Relaxed structures from a DFT study of the reaction AsCl3(g) → AsCl2* + Cl* (dissociative adsorption) at two bonded surface atoms (bare Ge and bare Ge) on otherwise H-covered Ge(110)

They can include metastable forms and reference structures, such as a clean host or a free molecule. Learned potentials proposed many of the starting structures, and made any amorphous part.

A slab (AsCl3Ge60H22), relaxed in r2SCAN+rVV10 with the first 24 atoms held:
86
Lattice="12.0007 0 0 0 11.3144 0 0 0 27.5" pbc="T T F"
H 0 0.889 6
H 4 0.889 6
H 8.001 0.889 6
H 2 3.354 6
H 6 3.354 6
H 10.001 3.354 6
H 0 6.546 6
H 4 6.546 6
H 8.001 6.546 6
H 2 9.011 6
H 6 9.011 6
H 10.001 9.011 6
Ge 0 0 7.257
Ge 4 0 7.257
Ge 8.001 0 7.257
Ge 2 4.243 7.257
Ge 6 4.243 7.257
Ge 10.001 4.243 7.257
Ge 0 5.657 7.257
Ge 4 5.657 7.257
Ge 8.001 5.657 7.257
Ge 2 9.9 7.257
Ge 6 9.9 7.257
Ge 10.001 9.9 7.257
Ge 4.006 1.415 9.233
Ge 7.991 1.41 9.243
Ge 11.997 1.415 9.233
Ge 1.999 2.817 9.226
Ge 5.999 2.836 9.239
Ge 9.996 2.827 9.239
Ge 0.001 7.08 9.23
Ge 4.002 7.074 9.243
Ge 8.003 7.076 9.236
Ge 2.004 8.486 9.239
Ge 6.003 8.485 9.239
Ge 10.001 8.491 9.239
Ge 0.012 0.007 11.228
Ge 2.007 4.26 11.198
Ge 5.999 4.251 11.229
Ge 9.998 4.254 11.222
Ge 0.001 5.67 11.223
Ge 7.998 5.669 11.229
Ge 2.011 9.9 11.233
Ge 10.002 9.913 11.228
Ge 4.01 11.313 11.222
Ge 7.99 11.313 11.247
Ge 4.001 5.673 11.255
Ge 5.989 9.87 11.25
Ge 0.003 1.439 13.212
Ge 4.041 1.425 13.201
Ge 7.995 1.433 13.228
Ge 2.034 2.826 13.208
Ge 10.006 2.841 13.211
Ge 6.012 2.874 13.24
Ge 7.998 7.064 13.236
Ge 11.996 7.112 13.197
Ge 2.008 8.504 13.244
Ge 9.978 8.502 13.22
Ge 3.937 6.988 13.33
Ge 5.967 8.438 13.256
Ge 2.227 4.595 14.871
Ge 4.018 0.001 15.174
Ge 11.991 0.013 15.181
Ge 5.946 4.319 15.204
Ge 10.034 4.264 15.182
Ge 0.049 5.644 15.166
Ge 8.013 5.624 15.198
Ge 6.003 9.909 15.201
Ge 9.997 9.932 15.191
Ge 1.999 9.954 15.216
Ge 7.995 11.31 15.195
Ge 4.096 5.939 15.684
H 4.065 0.935 16.404
H 11.948 0.943 16.412
H 6.087 3.355 16.403
H 10.064 3.368 16.432
H 8.048 6.543 16.435
H 0.097 6.557 16.404
H 10.018 9.041 16.447
H 7.985 0.878 16.457
H 1.999 9.07 16.475
H 5.993 9.051 16.479
As 2.171 2.747 17.601
Cl 0.541 3.837 18.551
Cl 1.985 0.851 18.678
Cl 3.853 3.58 18.695

A slab (AsCl3Ge60H22), relaxed in r2SCAN+rVV10 with the first 24 atoms held:
86
Lattice="12.0007 0 0 0 11.3144 0 0 0 27.5" pbc="T T F"
H 0 0.889 6
H 4 0.889 6
H 8.001 0.889 6
H 2 3.354 6
H 6 3.354 6
H 10.001 3.354 6
H 0 6.546 6
H 4 6.546 6
H 8.001 6.546 6
H 2 9.011 6
H 6 9.011 6
H 10.001 9.011 6
Ge 0 0 7.257
Ge 4 0 7.257
Ge 8.001 0 7.257
Ge 2 4.243 7.257
Ge 6 4.243 7.257
Ge 10.001 4.243 7.257
Ge 0 5.657 7.257
Ge 4 5.657 7.257
Ge 8.001 5.657 7.257
Ge 2 9.9 7.257
Ge 6 9.9 7.257
Ge 10.001 9.9 7.257
Ge 4.007 1.414 9.234
Ge 7.991 1.41 9.243
Ge 11.998 1.414 9.233
Ge 1.999 2.817 9.226
Ge 5.999 2.835 9.239
Ge 9.996 2.826 9.238
Ge 0.002 7.079 9.23
Ge 4.002 7.074 9.243
Ge 8.003 7.075 9.236
Ge 2.004 8.486 9.239
Ge 6.003 8.484 9.238
Ge 10.001 8.49 9.239
Ge 0.013 0.007 11.228
Ge 2.008 4.259 11.199
Ge 6 4.25 11.229
Ge 9.999 4.252 11.221
Ge 0.001 5.669 11.223
Ge 7.999 5.667 11.228
Ge 2.011 9.9 11.233
Ge 10.002 9.914 11.227
Ge 4.011 11.312 11.224
Ge 7.99 11.312 11.245
Ge 4.002 5.672 11.255
Ge 5.989 9.87 11.25
Ge 0.003 1.437 13.213
Ge 4.042 1.423 13.205
Ge 7.996 1.431 13.228
Ge 2.035 2.825 13.21
Ge 10.006 2.84 13.212
Ge 6.014 2.873 13.241
Ge 7.999 7.062 13.235
Ge 11.993 7.113 13.196
Ge 2.006 8.503 13.242
Ge 9.977 8.504 13.218
Ge 3.935 6.987 13.329
Ge 5.968 8.435 13.254
Ge 2.23 4.603 14.861
Ge 11.992 0.01 15.181
Ge 5.95 4.318 15.205
Ge 10.038 4.264 15.182
Ge 0.051 5.646 15.162
Ge 8.017 5.623 15.197
Ge 1.999 9.949 15.216
Ge 6.006 9.902 15.2
Ge 9.997 9.93 15.191
Ge 4.021 11.305 15.174
Ge 7.995 11.308 15.195
Ge 4.097 5.933 15.685
H 4.073 0.918 16.411
H 11.948 0.939 16.413
H 6.091 3.354 16.404
H 10.067 3.369 16.432
H 8.051 6.544 16.433
H 0.102 6.556 16.402
H 10.018 9.038 16.445
H 7.982 0.875 16.457
H 5.998 9.043 16.478
H 1.998 9.061 16.472
As 2.171 2.574 17.593
Cl 0.545 3.693 18.525
Cl 1.976 0.697 18.7
Cl 3.858 3.418 18.675

A slab (AsCl3Ge60H22), relaxed in r2SCAN+rVV10 with the first 24 atoms held:
86
Lattice="12.0007 0 0 0 11.3144 0 0 0 27.5" pbc="T T F"
H 0 0.889 6
H 4 0.889 6
H 8.001 0.889 6
H 2 3.354 6
H 6 3.354 6
H 10.001 3.354 6
H 0 6.546 6
H 4 6.546 6
H 8.001 6.546 6
H 2 9.011 6
H 6 9.011 6
H 10.001 9.011 6
Ge 0 0 7.257
Ge 4 0 7.257
Ge 8.001 0 7.257
Ge 2 4.243 7.257
Ge 6 4.243 7.257
Ge 10.001 4.243 7.257
Ge 0 5.657 7.257
Ge 4 5.657 7.257
Ge 8.001 5.657 7.257
Ge 2 9.9 7.257
Ge 6 9.9 7.257
Ge 10.001 9.9 7.257
Ge 4.004 1.414 9.237
Ge 7.996 1.416 9.237
Ge 11.998 1.415 9.237
Ge 2 2.82 9.23
Ge 5.999 2.832 9.236
Ge 9.999 2.827 9.236
Ge 0.002 7.076 9.231
Ge 4.001 7.07 9.245
Ge 8.001 7.072 9.237
Ge 2.004 8.485 9.237
Ge 6.001 8.483 9.235
Ge 10 8.486 9.236
Ge 0.005 0.001 11.23
Ge 7.994 0.005 11.232
Ge 5.998 4.242 11.229
Ge 9.999 4.245 11.225
Ge 2.005 4.25 11.214
Ge 7.998 5.659 11.229
Ge 11.999 5.661 11.221
Ge 2.006 9.901 11.227
Ge 6 9.887 11.233
Ge 9.996 9.91 11.223
Ge 4.007 11.311 11.227
Ge 4.004 5.666 11.254
Ge 4.03 1.404 13.226
Ge 7.993 1.421 13.228
Ge 11.99 1.412 13.231
Ge 2.014 2.793 13.201
Ge 9.999 2.831 13.217
Ge 6.003 2.851 13.234
Ge 7.997 7.061 13.23
Ge 11.993 7.111 13.188
Ge 2.012 8.494 13.222
Ge 5.988 8.463 13.226
Ge 9.979 8.498 13.212
Ge 3.98 7.034 13.294
Ge 2.152 4.544 14.893
Ge 5.918 4.318 15.178
Ge 10.01 4.258 15.187
Ge 7.988 5.621 15.198
Ge -0.001 5.664 15.152
Ge 2.003 9.916 15.202
Ge 6.008 9.897 15.191
Ge 9.995 9.915 15.192
Ge 4.015 11.286 15.199
Ge 7.997 11.299 15.195
Ge 11.999 11.293 15.2
Ge 4.068 5.941 15.554
H 6.004 3.375 16.41
H 10.054 3.371 16.445
H 0.067 6.549 16.41
H 8.017 6.534 16.44
H 9.997 9.011 16.439
H 4.043 0.867 16.452
H 7.993 0.875 16.452
H 11.98 0.881 16.45
H 1.998 9.015 16.451
H 6.014 9.01 16.45
Cl 1.99 3.107 17.11
As 3.498 4.416 18.218
Cl 2.113 5.895 18.979
Cl 3.589 3.109 19.996
